Relaxed crystal structures

TlGeClF2 (P21/m), relaxed in r2SCAN+rVV10:
{"group": "P2_1/m", "cell": {"a": 5.459, "b": 5.954, "c": 7.191, "beta": 111.55}, "sites": [["Tl", "2e", 0.1924, 0.25, 0.3351], ["Ge", "2e", 0.3515, 0.25, 0.8851], ["Cl", "2e", 0.7728, 0.25, 0.8441], ["F", "4f", 0.23, 0.0297, 0.6953]]}

TlF (Pbcm), relaxed in r2SCAN+rVV10:
{"group": "Pbcm", "cell": {"a": 6.051, "b": 5.384, "c": 5.022}, "sites": [["Tl", "4d", 0.2616, 0.0132, 0.25], ["F", "4d", 0.8636, 0.0688, 0.25]]}

TlF (P4/nmm), relaxed in rev-vdW-DF2:
{"group": "P4/nmm", "origin": 2, "cell": {"a": 3.762, "c": 6.181}, "sites": [["Tl", "2c", 0.25, 0.25, 0.2539], ["F", "2c", 0.25, 0.25, 0.8543]]}

TlF (P4/nmm), relaxed in rev-vdW-DF2:
{"group": "P4/nmm", "origin": 2, "cell": {"a": 4.365, "c": 4.869}, "sites": [["Tl", "2c", 0.25, 0.25, 0.2762], ["F", "2a", 0.75, 0.25, 0]]}

TlF (Cmcm), relaxed in r2SCAN+rVV10:
{"group": "Cmcm", "cell": {"a": 3.615, "b": 13.04, "c": 3.691}, "sites": [["Tl", "4c", 0, 0.3716, 0.25], ["F", "4c", 0, 0.1856, 0.25]]}

TlF (Fm-3m), relaxed in rev-vdW-DF2:
{"group": "Fm-3m", "cell": {"a": 5.601}, "sites": [["Tl", "4a", 0, 0, 0], ["F", "4b", 0.5, 0.5, 0.5]]}

TlF (P-43m), relaxed in r2SCAN+rVV10:
{"group": "P-43m", "cell": {"a": 5.503}, "sites": [["Tl", "4e", 0.255, 0.255, 0.255], ["F", "4e", 0.7986, 0.7986, 0.7986]]}

TlF (Fm-3m), relaxed in r2SCAN+rVV10:
{"group": "Fm-3m", "cell": {"a": 5.513}, "sites": [["Tl", "4a", 0, 0, 0], ["F", "4b", 0.5, 0.5, 0.5]]}

TlGeCl3 (R3c), relaxed in rev-vdW-DF2:
{"group": "R3c", "cell": {"a": 7.681, "c": 17.045}, "sites": [["Tl", "6a", 0, 0, 0.275], ["Ge", "6a", 0, 0, 0.0139], ["Cl", "18b", 0.1062, 0.3764, 0.1012]]}

TlF (P-421m), relaxed in r2SCAN+rVV10:
{"group": "P-42_1m", "cell": {"a": 5.16, "c": 6.113}, "sites": [["Tl", "4e", 0.2453, 0.7453, 0.2608], ["F", "4e", 0.2301, 0.7301, 0.8651]]}

TlGeCl3 (R3c), relaxed in r2SCAN+rVV10:
{"group": "R3c", "cell": {"a": 7.925, "c": 15.587}, "sites": [["Tl", "6a", 0, 0, 0.275], ["Ge", "6a", 0, 0, 0.0306], ["Cl", "18b", 0.1042, 0.4016, 0.1136]]}
